Relaxed structures: amorphous Al0.9Y0.1O1.09N0.27 on 4H-SiC

The learned potential PET-MAD made the insulator by melting and quenching. DFT then relaxed each cell, the stacks only partly.

A periodic stack with two interfaces, and hydrogen caps where the channel is cut (Al45C120H24N16O63Si120Y5), relaxed in r2SCAN:
393
Lattice="9.2284 5.328 0 -9.2284 5.328 0 0 0 45.0312" pbc="T T T"
Si 4.619 2.683 0.006
Si -6.153 5.312 -0.001
Si -1.497 7.984 0.023
Si 1.549 2.676 0.051
Si -9.161 5.338 0.065
Si 6.198 5.329 0.117
C 0.016 1.785 0.622
C -4.602 4.426 0.568
C -1.547 4.443 0.603
C 1.56 4.446 0.615
C 4.637 4.446 0.634
C -6.142 7.096 0.631
C -3.06 7.123 0.587
C 0.031 7.076 0.563
C 3.113 7.076 0.614
C 1.567 9.73 0.613
C -3.041 1.766 0.672
C -1.483 9.756 0.654
Si -3.071 1.78 2.53
Si 0 1.78 2.518
Si -4.611 4.434 2.483
Si -1.545 4.44 2.49
Si 1.541 4.445 2.512
Si 4.614 4.443 2.526
Si -6.151 7.1 2.519
Si -3.073 7.103 2.499
Si 0.007 7.095 2.49
Si 3.084 7.097 2.503
Si -1.525 9.764 2.539
Si 1.547 9.756 2.512
C -1.538 0.888 3.142
C 1.538 0.888 3.142
C -6.152 3.552 3.142
C -3.076 3.552 3.142
C 0 3.552 3.142
C 3.076 3.552 3.142
C 6.152 3.552 3.142
C -4.614 6.216 3.142
C -1.538 6.216 3.142
C 1.538 6.216 3.142
C 4.614 6.216 3.142
C 0 8.88 3.142
Si -1.538 0.888 5.036
Si 1.538 0.888 5.036
Si -6.152 3.552 5.036
Si -3.076 3.552 5.036
Si 0 3.552 5.036
Si 3.076 3.552 5.036
Si 6.152 3.552 5.036
Si -4.614 6.216 5.036
Si -1.538 6.216 5.036
Si 1.538 6.216 5.036
Si 4.614 6.216 5.036
Si 0 8.88 5.036
C -3.076 1.776 5.666
C 0 1.776 5.666
C 3.076 1.776 5.666
C -7.69 4.44 5.666
C -4.614 4.44 5.666
C -1.538 4.44 5.666
C 1.538 4.44 5.666
C 4.614 4.44 5.666
C 7.69 4.44 5.666
C -3.076 7.104 5.666
C 0 7.104 5.666
C 3.076 7.104 5.666
Si -3.076 1.776 7.554
Si 0 1.776 7.554
Si 3.076 1.776 7.554
Si -7.69 4.44 7.554
Si -4.614 4.44 7.554
Si -1.538 4.44 7.554
Si 1.538 4.44 7.554
Si 4.614 4.44 7.554
Si 7.69 4.44 7.554
Si -3.076 7.104 7.554
Si 0 7.104 7.554
Si 3.076 7.104 7.554
C 0 0 8.178
C -4.614 2.664 8.178
C -1.538 2.664 8.178
C 1.538 2.664 8.178
C 4.614 2.664 8.178
C -6.152 5.328 8.178
C -3.076 5.328 8.178
C 0 5.328 8.178
C 3.076 5.328 8.178
C 6.152 5.328 8.178
C -1.538 7.992 8.178
C 1.538 7.992 8.178
Si 0 0 10.071
Si -4.614 2.664 10.071
Si -1.538 2.664 10.071
Si 1.538 2.664 10.071
Si 4.614 2.664 10.071
Si -6.152 5.328 10.071
Si -3.076 5.328 10.071
Si 0 5.328 10.071
Si 3.076 5.328 10.071
Si 6.152 5.328 10.071
Si -1.538 7.992 10.071
Si 1.538 7.992 10.071
C -3.076 1.776 10.702
C 0 1.776 10.702
C 3.076 1.776 10.702
C -7.69 4.44 10.702
C -4.614 4.44 10.702
C -1.538 4.44 10.702
C 1.538 4.44 10.702
C 4.614 4.44 10.702
C 7.69 4.44 10.702
C -3.076 7.104 10.702
C 0 7.104 10.702
C 3.076 7.104 10.702
H -3.076 1.776 11.772
H 0 1.776 11.772
H 3.076 1.776 11.772
H -7.69 4.44 11.772
H -4.614 4.44 11.772
H -1.538 4.44 11.772
H 1.538 4.44 11.772
H 4.614 4.44 11.772
H 7.69 4.44 11.772
H -3.076 7.104 11.772
H 0 7.104 11.772
H 3.076 7.104 11.772
H -3.076 1.776 15.632
H 0 1.776 15.632
H 3.076 1.776 15.632
H -7.69 4.44 15.632
H -4.614 4.44 15.632
H -1.538 4.44 15.632
H 1.538 4.44 15.632
H 4.614 4.44 15.632
H 7.69 4.44 15.632
H -3.076 7.104 15.632
H 0 7.104 15.632
H 3.076 7.104 15.632
C -3.076 1.776 16.702
C 0 1.776 16.702
C 3.076 1.776 16.702
C -7.69 4.44 16.702
C -4.614 4.44 16.702
C -1.538 4.44 16.702
C 1.538 4.44 16.702
C 4.614 4.44 16.702
C 7.69 4.44 16.702
C -3.076 7.104 16.702
C 0 7.104 16.702
C 3.076 7.104 16.702
Si 0 0 17.333
Si -4.614 2.664 17.333
Si -1.538 2.664 17.333
Si 1.538 2.664 17.333
Si 4.614 2.664 17.333
Si -6.152 5.328 17.333
Si -3.076 5.328 17.333
Si 0 5.328 17.333
Si 3.076 5.328 17.333
Si 6.152 5.328 17.333
Si -1.538 7.992 17.333
Si 1.538 7.992 17.333
C 0 0 19.227
C -4.614 2.664 19.227
C -1.538 2.664 19.227
C 1.538 2.664 19.227
C 4.614 2.664 19.227
C -6.152 5.328 19.227
C -3.076 5.328 19.227
C 0 5.328 19.227
C 3.076 5.328 19.227
C 6.152 5.328 19.227
C -1.538 7.992 19.227
C 1.538 7.992 19.227
Si -3.076 1.776 19.85
Si 0 1.776 19.85
Si 3.076 1.776 19.85
Si -7.69 4.44 19.85
Si -4.614 4.44 19.85
Si -1.538 4.44 19.85
Si 1.538 4.44 19.85
Si 4.614 4.44 19.85
Si 7.69 4.44 19.85
Si -3.076 7.104 19.85
Si 0 7.104 19.85
Si 3.076 7.104 19.85
C -3.076 1.776 21.738
C 0 1.776 21.738
C 3.076 1.776 21.738
C -7.69 4.44 21.738
C -4.614 4.44 21.738
C -1.538 4.44 21.738
C 1.538 4.44 21.738
C 4.614 4.44 21.738
C 7.69 4.44 21.738
C -3.076 7.104 21.738
C 0 7.104 21.738
C 3.076 7.104 21.738
Si -1.538 0.888 22.369
Si 1.538 0.888 22.369
Si -6.152 3.552 22.369
Si -3.076 3.552 22.369
Si 0 3.552 22.369
Si 3.076 3.552 22.369
Si 6.152 3.552 22.369
Si -4.614 6.216 22.369
Si -1.538 6.216 22.369
Si 1.538 6.216 22.369
Si 4.614 6.216 22.369
Si 0 8.88 22.369
C -1.538 0.888 24.262
C 1.538 0.888 24.262
C -6.152 3.552 24.262
C -3.076 3.552 24.262
C 0 3.552 24.262
C 3.076 3.552 24.262
C 6.152 3.552 24.262
C -4.614 6.216 24.262
C -1.538 6.216 24.262
C 1.538 6.216 24.262
C 4.614 6.216 24.262
C 0 8.88 24.262
Si 0.002 1.771 24.908
Si 3.073 1.787 24.921
Si -4.615 4.444 24.891
Si -1.551 4.44 24.913
Si 1.535 4.446 24.887
Si 4.612 4.438 24.91
Si -3.086 7.099 24.909
Si -0.001 7.105 24.889
Si 3.081 7.103 24.884
Si 6.146 7.1 24.887
Si -1.542 9.762 24.892
Si 1.529 9.769 24.872
C 1.495 9.773 26.737
C -0.01 1.764 26.817
C -1.583 4.44 26.828
C 4.596 4.438 26.797
C -4.655 4.457 26.777
C 1.514 4.474 26.761
C -3.111 7.092 26.81
C -0.013 7.111 26.791
C 3.081 7.112 26.758
C 6.129 7.098 26.756
C -1.558 9.748 26.787
C 3.049 1.81 26.854
Si -1.571 2.636 27.414
Si -4.616 2.683 27.363
Si -6.22 5.333 27.358
Si -0.032 5.328 27.363
Si 3.063 5.347 27.428
Si 6.14 5.32 27.437
Si -1.574 7.967 27.38
Si 1.557 8.005 27.371
Si -0.029 10.627 27.405
Si 1.49 2.732 27.45
Si 4.608 2.687 27.486
Si -3.158 5.322 27.519
O -1.656 2.474 29.025
O -6.322 5.21 28.983
O 1.725 8.095 28.985
O -4.53 2.767 29.05
O 4.672 2.819 29.147
O 1.331 3.026 29.056
O -0.105 5.387 29.066
N 3.031 5.42 29.141
O -1.613 7.852 29.076
O -0.05 10.433 29.092
N 6.22 5.288 29.151
N -3.27 5.371 29.276
Al -1.653 6.095 29.82
Al -4.951 4.612 30.008
Al 1.46 4.861 30.015
Al 6.118 7.029 30.021
Al -1.46 9.496 30.033
Al 4.595 4.851 30.121
Al 3.058 7.205 30.192
Al 1.456 9.61 30.164
Y 0.066 2.121 30.699
Al -4.504 7.465 30.794
O -6.199 3.586 30.893
O 0.008 8.729 30.956
O 1.627 6.426 31.084
N 4.59 6.47 31.087
O -2.014 2.097 31.346
O -7.917 5.765 31.286
O -5.206 5.939 31.277
O 4.003 3.665 31.417
O 1.227 3.856 31.474
O 6.817 4.453 31.463
O -1.141 6.039 31.506
Al 0.232 7.199 31.777
O -3.173 7.3 32.008
Al -6.608 5.995 32.409
Al 2.6 3.877 32.605
Al -2.796 8.831 32.788
Al -2.615 5.751 32.87
Al 4.463 6.418 32.875
Al -2.247 2.453 33.003
O -3.127 4.012 33.043
N 2.667 2.234 33.483
O 0.636 7.626 33.545
O 3.863 8.028 33.492
O -0.64 2.307 33.626
N 2.936 5.491 33.651
O 6.045 6.365 33.749
O -6.546 5.02 33.923
Al 2.325 7.343 33.893
O 5.248 3.672 34.119
Al -4.795 4.313 34.138
O -4.028 5.994 34.052
O -1.374 6.149 34.099
O -1.575 9.11 34.21
Al -4.897 7.493 34.366
Al -0.749 7.673 34.758
Al 6.533 5.068 34.886
Al -7.141 6.441 35.049
Al -0.74 2.35 35.339
Al -0.988 5.224 35.542
Al 2.596 5.391 35.452
O 2.464 7.213 35.682
N -1.797 3.708 35.853
O 0.855 5.066 35.909
O -5.661 6.95 35.879
O -4.896 3.983 36.012
O 7.837 6.022 35.961
N 0.835 2.053 36.253
O -7.662 4.822 36.447
O 5.623 5.147 36.369
N -1.009 6.851 36.596
Al -3.264 3.814 36.834
O 3.109 4.357 36.822
Al 2.612 8.674 36.847
Al 0.152 0.436 37.008
Al 1.57 3.436 37.303
Al 0.605 6.267 37.344
Al 4.76 4.104 37.467
Al 6.659 6.054 37.593
O -3.901 7.807 37.609
O -3.292 2.323 37.825
Y -5.396 6.097 37.776
Al -2.399 6.934 37.934
O 1.509 7.608 37.919
O -3.237 5.279 37.959
O 0.821 4.8 38.427
O -5.966 4.003 38.462
N 8.314 5.465 38.54
O 2.328 2.369 38.558
O 5.623 4.948 38.8
O -1.96 7.803 39.484
Al 7.054 4.245 39.588
Y -4.316 3.062 39.655
Y 1.649 8.376 39.948
Al 0.775 5.05 40.201
Al -0.32 0.578 40.293
Al 2.046 2.499 40.263
O 0.492 6.708 40.628
O 3.318 7.343 40.847
O -8.158 4.867 40.91
O 2.152 4.186 40.952
O -0.713 4.465 40.975
N 0.455 1.999 41.111
O -2.903 2.483 41.079
O -4.38 4.677 41.15
N 7.431 5.142 41.18
N -6.035 7.092 41.421
Y -1.302 6.365 41.844
Al -7.636 6.103 42.173
Al -0.207 3.327 42.287
Al -4.842 5.994 42.283
Al 6.594 6.642 42.322
Al -3.361 3.717 42.391
Al 3.041 3.436 42.464
Al 3.216 7.046 42.577
Al -1.326 9.775 42.764
N -3.188 5.448 43.203
N -1.643 2.661 43.269
O -0.068 5.109 43.341
O 3.146 5.258 43.303
N 4.787 7.738 43.277
O 1.79 7.801 43.34
O 1.526 2.767 43.402
O 4.455 2.759 43.409
O -9.122 5.319 43.416
O -6.275 5.413 43.363
O -1.405 8.121 43.361
O 6.438 5.273 43.503
Si -3.076 5.354 44.933
Si -1.546 2.666 44.986
Si -0.003 5.279 44.976
Si 3.107 5.311 45.014
Si 1.599 7.943 44.957
Si 4.67 7.938 44.985

A periodic stack with two interfaces, and hydrogen caps where the channel is cut (Al45C120H24N16O63Si120Y5), relaxed in r2SCAN:
393
Lattice="9.2284 5.328 0 -9.2284 5.328 0 0 0 45.5561" pbc="T T T"
Si 0.005 0.006 0.027
Si -1.542 2.647 0.044
Si -3.08 5.278 0.011
Si 0.058 5.319 0.04
Si -4.593 7.995 0.05
Si 1.522 2.703 0.106
C 4.632 4.459 0.537
C 3.085 1.804 0.644
C -4.631 4.439 0.614
C -1.512 4.447 0.641
C -7.674 4.47 0.611
C -3.071 7.089 0.627
C 0.009 7.111 0.57
C 3.067 7.104 0.59
C 6.136 7.104 0.642
C -1.522 9.756 0.602
C 0.009 1.764 0.662
C 1.557 4.457 0.693
Si 0 1.769 2.534
Si -7.685 4.446 2.507
Si -4.62 4.438 2.503
Si -1.535 4.441 2.52
Si 1.542 4.447 2.543
Si 4.618 4.449 2.48
Si -6.149 7.105 2.528
Si -3.074 7.1 2.514
Si 0.001 7.105 2.491
Si 3.074 7.102 2.486
Si 6.145 7.102 2.507
Si -1.535 9.764 2.499
C -1.538 0.888 3.142
C 1.538 0.888 3.142
C -6.152 3.552 3.142
C -3.076 3.552 3.142
C 0 3.552 3.142
C 3.076 3.552 3.142
C 6.152 3.552 3.142
C -4.614 6.216 3.142
C -1.538 6.216 3.142
C 1.538 6.216 3.142
C 4.614 6.216 3.142
C 0 8.88 3.142
Si -1.538 0.888 5.036
Si 1.538 0.888 5.036
Si -6.152 3.552 5.036
Si -3.076 3.552 5.036
Si 0 3.552 5.036
Si 3.076 3.552 5.036
Si 6.152 3.552 5.036
Si -4.614 6.216 5.036
Si -1.538 6.216 5.036
Si 1.538 6.216 5.036
Si 4.614 6.216 5.036
Si 0 8.88 5.036
C -3.076 1.776 5.666
C 0 1.776 5.666
C 3.076 1.776 5.666
C -7.69 4.44 5.666
C -4.614 4.44 5.666
C -1.538 4.44 5.666
C 1.538 4.44 5.666
C 4.614 4.44 5.666
C 7.69 4.44 5.666
C -3.076 7.104 5.666
C 0 7.104 5.666
C 3.076 7.104 5.666
Si -3.076 1.776 7.554
Si 0 1.776 7.554
Si 3.076 1.776 7.554
Si -7.69 4.44 7.554
Si -4.614 4.44 7.554
Si -1.538 4.44 7.554
Si 1.538 4.44 7.554
Si 4.614 4.44 7.554
Si 7.69 4.44 7.554
Si -3.076 7.104 7.554
Si 0 7.104 7.554
Si 3.076 7.104 7.554
C 0 0 8.178
C -4.614 2.664 8.178
C -1.538 2.664 8.178
C 1.538 2.664 8.178
C 4.614 2.664 8.178
C -6.152 5.328 8.178
C -3.076 5.328 8.178
C 0 5.328 8.178
C 3.076 5.328 8.178
C 6.152 5.328 8.178
C -1.538 7.992 8.178
C 1.538 7.992 8.178
Si 0 0 10.071
Si -4.614 2.664 10.071
Si -1.538 2.664 10.071
Si 1.538 2.664 10.071
Si 4.614 2.664 10.071
Si -6.152 5.328 10.071
Si -3.076 5.328 10.071
Si 0 5.328 10.071
Si 3.076 5.328 10.071
Si 6.152 5.328 10.071
Si -1.538 7.992 10.071
Si 1.538 7.992 10.071
C -3.076 1.776 10.702
C 0 1.776 10.702
C 3.076 1.776 10.702
C -7.69 4.44 10.702
C -4.614 4.44 10.702
C -1.538 4.44 10.702
C 1.538 4.44 10.702
C 4.614 4.44 10.702
C 7.69 4.44 10.702
C -3.076 7.104 10.702
C 0 7.104 10.702
C 3.076 7.104 10.702
H -3.076 1.776 11.772
H 0 1.776 11.772
H 3.076 1.776 11.772
H -7.69 4.44 11.772
H -4.614 4.44 11.772
H -1.538 4.44 11.772
H 1.538 4.44 11.772
H 4.614 4.44 11.772
H 7.69 4.44 11.772
H -3.076 7.104 11.772
H 0 7.104 11.772
H 3.076 7.104 11.772
H -3.076 1.776 15.632
H 0 1.776 15.632
H 3.076 1.776 15.632
H -7.69 4.44 15.632
H -4.614 4.44 15.632
H -1.538 4.44 15.632
H 1.538 4.44 15.632
H 4.614 4.44 15.632
H 7.69 4.44 15.632
H -3.076 7.104 15.632
H 0 7.104 15.632
H 3.076 7.104 15.632
C -3.076 1.776 16.702
C 0 1.776 16.702
C 3.076 1.776 16.702
C -7.69 4.44 16.702
C -4.614 4.44 16.702
C -1.538 4.44 16.702
C 1.538 4.44 16.702
C 4.614 4.44 16.702
C 7.69 4.44 16.702
C -3.076 7.104 16.702
C 0 7.104 16.702
C 3.076 7.104 16.702
Si 0 0 17.333
Si -4.614 2.664 17.333
Si -1.538 2.664 17.333
Si 1.538 2.664 17.333
Si 4.614 2.664 17.333
Si -6.152 5.328 17.333
Si -3.076 5.328 17.333
Si 0 5.328 17.333
Si 3.076 5.328 17.333
Si 6.152 5.328 17.333
Si -1.538 7.992 17.333
Si 1.538 7.992 17.333
C 0 0 19.227
C -4.614 2.664 19.227
C -1.538 2.664 19.227
C 1.538 2.664 19.227
C 4.614 2.664 19.227
C -6.152 5.328 19.227
C -3.076 5.328 19.227
C 0 5.328 19.227
C 3.076 5.328 19.227
C 6.152 5.328 19.227
C -1.538 7.992 19.227
C 1.538 7.992 19.227
Si -3.076 1.776 19.85
Si 0 1.776 19.85
Si 3.076 1.776 19.85
Si -7.69 4.44 19.85
Si -4.614 4.44 19.85
Si -1.538 4.44 19.85
Si 1.538 4.44 19.85
Si 4.614 4.44 19.85
Si 7.69 4.44 19.85
Si -3.076 7.104 19.85
Si 0 7.104 19.85
Si 3.076 7.104 19.85
C -3.076 1.776 21.738
C 0 1.776 21.738
C 3.076 1.776 21.738
C -7.69 4.44 21.738
C -4.614 4.44 21.738
C -1.538 4.44 21.738
C 1.538 4.44 21.738
C 4.614 4.44 21.738
C 7.69 4.44 21.738
C -3.076 7.104 21.738
C 0 7.104 21.738
C 3.076 7.104 21.738
Si -1.538 0.888 22.369
Si 1.538 0.888 22.369
Si -6.152 3.552 22.369
Si -3.076 3.552 22.369
Si 0 3.552 22.369
Si 3.076 3.552 22.369
Si 6.152 3.552 22.369
Si -4.614 6.216 22.369
Si -1.538 6.216 22.369
Si 1.538 6.216 22.369
Si 4.614 6.216 22.369
Si 0 8.88 22.369
C -1.538 0.888 24.262
C 1.538 0.888 24.262
C -6.152 3.552 24.262
C -3.076 3.552 24.262
C 0 3.552 24.262
C 3.076 3.552 24.262
C 6.152 3.552 24.262
C -4.614 6.216 24.262
C -1.538 6.216 24.262
C 1.538 6.216 24.262
C 4.614 6.216 24.262
C 0 8.88 24.262
Si 0.004 1.765 24.911
Si -7.691 4.442 24.908
Si -4.607 4.44 24.893
Si -1.532 4.429 24.868
Si 1.535 4.437 24.888
Si 4.611 4.442 24.885
Si 7.686 4.448 24.89
Si -6.154 7.096 24.889
Si -3.073 7.094 24.885
Si -0.003 7.104 24.889
Si 3.07 7.107 24.89
Si 6.142 7.103 24.897
C -1.509 4.393 26.743
C 0.01 1.744 26.821
C -7.689 4.442 26.84
C -4.589 4.449 26.775
C 1.524 4.431 26.781
C 4.592 4.433 26.792
C 7.67 4.456 26.779
C -6.158 7.085 26.775
C -3.066 7.073 26.771
C -0.025 7.1 26.791
C 3.048 7.111 26.766
C 6.115 7.108 26.785
Si -4.627 7.955 27.344
Si -1.549 2.624 27.385
Si -6.111 5.33 27.416
Si -3.008 5.274 27.383
Si -0.021 5.307 27.357
Si 3.043 5.335 27.352
Si 6.114 5.348 27.412
Si -1.559 8.006 27.394
Si 1.504 7.988 27.425
Si 1.555 2.65 27.469
Si -4.649 2.697 27.466
Si -0.016 10.626 27.453
O -1.583 2.514 29.012
O -2.729 5.145 29.01
O -0.005 5.359 29.048
O 2.974 5.477 29.049
O -4.5 7.943 28.982
O -1.644 8.178 29.027
O 1.685 2.687 29.054
O -5.975 5.229 29.067
N 6.043 5.358 29.223
N 1.429 7.994 29.2
N 4.403 8.033 29.16
O -0.191 10.522 29.168
Al 6.084 3.527 29.708
Al 1.429 6.228 29.789
Al -1.568 0.953 29.851
Al -6.274 3.624 29.86
Al 4.493 6.357 29.866
Al -1.339 4.659 30.26
Al 0.325 9.067 30.387
Y -4.174 6.026 30.453
Y 1.856 3.425 31.05
O -0.378 3.457 31.106
O -7.332 4.28 31.212
O -3.304 7.992 31.168
O 1.329 5.606 31.356
O 3.894 6.471 31.435
O -1.362 0.844 31.516
N -2.201 5.56 31.657
O -0.389 8.088 31.675
Al -1.946 7.357 32.124
O 1.198 1.661 32.29
Al -0.514 2.151 32.297
O -5.373 5.97 32.269
O -3.734 3.309 32.433
O 3.598 3.402 32.438
Al -7.121 5.495 32.655
Al 4.576 7.232 32.84
Al -2.513 4.337 33.069
Y 1.254 6.686 33.238
Al -4.68 7.37 33.156
O 5.726 6.041 33.519
O 3.139 7.768 33.73
N -2.89 7.86 33.72
N -1.214 3.064 33.8
Al 2.934 3.683 34.039
O 1.429 4.469 34.029
O -0.644 5.94 34.137
Al 6.087 4.458 34.325
N -7.661 4.847 34.31
Al -2.37 1.747 34.488
O 3.273 1.972 34.496
O -3.07 5.148 34.711
O 7.81 5.6 34.713
Al -0.161 4.276 34.794
O 4.197 4.461 34.894
Al -2.074 6.646 34.933
Al 2.519 8.771 35.084
Al -9.049 5.384 35.368
O -3.495 2.464 35.56
O 1.52 7.365 35.662
O 6.253 3.882 36.012
Al -3.831 4.083 35.952
Al -6.357 6.365 35.957
N -5.625 4.575 36.247
Al 4.567 3.915 36.512
N 0.029 4.459 36.717
N -1.337 6.859 36.655
N 1.08 1.27 36.793
Al 0.587 6.385 36.759
O -0.275 9.602 36.757
O 3.874 2.322 36.968
Al -1.723 8.624 37.044
O -2.983 4.185 37.576
O 4.265 5.136 37.688
Al -1.526 5.239 37.684
Al 0.615 2.943 37.842
Al -8.605 5.197 37.939
Al -5.741 4.321 38.095
O 1.508 6.367 38.397
O 4.101 7.991 38.431
Al 3.315 6.38 38.52
O -2.548 9.003 38.509
O 1.819 9.377 38.581
Al 3.592 2.102 38.718
Al -3.368 2.816 38.815
O 2.058 3.094 38.955
O -5.394 5.752 39.006
O 6.334 6.429 38.965
O -0.688 2.728 39.075
Al 5.311 4.784 39.326
N -1.252 5.88 39.383
O -0.136 10.44 39.559
O 4.446 3.2 39.779
O 3.758 5.605 40.04
Al 0.502 6.157 39.969
Al 7.574 5.836 40.068
Al 1.129 9.279 40.201
Y -1.987 8.074 40.335
Al 2.841 4.062 40.383
N -3.176 3.593 40.483
O 0.245 7.831 40.538
Al -2.384 5.229 40.637
Al -1.336 3.03 40.683
O 6.51 4.683 40.82
O 1.414 5.104 41.108
O -1.173 1.462 41.474
O -3.116 6.587 41.531
O -7.128 4.365 41.554
O -1.086 4.45 41.691
O 2.694 3.154 41.913
Y -4.751 4.05 42.386
Al 1.672 4.496 42.875
Al -1.489 1.027 43.175
Al 3 2.022 43.218
Al -7.707 4.517 43.211
Al -3.073 6.955 43.264
Al -1.425 4.339 43.394
O 0.014 0.05 43.838
N -3.008 5.222 43.829
N -6.239 5.54 43.751
N -1.461 2.647 43.926
O 0.127 5.108 43.916
O 2.869 5.278 43.882
O 6.437 5.44 43.885
O -4.586 7.772 43.898
O -1.74 7.893 43.868
O 4.546 8.029 43.895
O 1.485 8.258 43.908
O 1.628 2.826 44.017
Si 3.058 5.34 45.484
Si -6.135 5.375 45.515
Si 6.192 5.356 45.484
Si -1.543 7.984 45.498
Si 1.547 8.02 45.512
Si 4.605 7.982 45.514
